Relaxed surfaces of SiGeCl2H2 (Pmmn)

Miller indices refer to the conventional cell with roughly a = 11.6 Å, b = 4.0 Å, c = 5.6 Å. A slab's termination, or an adsorbate's site, needn't be the most stable one. Unless it was free, the lattice is the bulk crystal's, which may come from another functional.

A (001) slab (8 Cl, 4 Ge, 8 H and 4 Si atoms), relaxed in r2SCAN:
24
Lattice="3.9774 0 0 0 11.9406 0 0 0 24.2387" pbc="T T F"
H 2.983 7.717 6.915
H 2.983 10.194 6.915
Cl 2.983 1.314 7.824
Cl 2.983 4.657 7.824
Ge 2.983 8.955 7.807
Si 2.983 2.985 9.028
Si 0.994 8.955 9.108
Ge 0.994 2.985 10.328
Cl 0.994 7.285 10.313
Cl 0.994 10.626 10.313
H 0.994 1.749 11.22
H 0.994 4.221 11.22
H 2.983 7.719 13.019
H 2.983 10.192 13.019
Cl 2.983 1.315 13.926
Cl 2.983 4.656 13.926
Ge 2.983 8.955 13.911
Si 2.983 2.985 15.131
Si 0.994 8.955 15.211
Ge 0.994 2.985 16.432
Cl 0.994 7.284 16.415
Cl 0.994 10.627 16.415
H 0.994 1.747 17.324
H 0.994 4.223 17.324
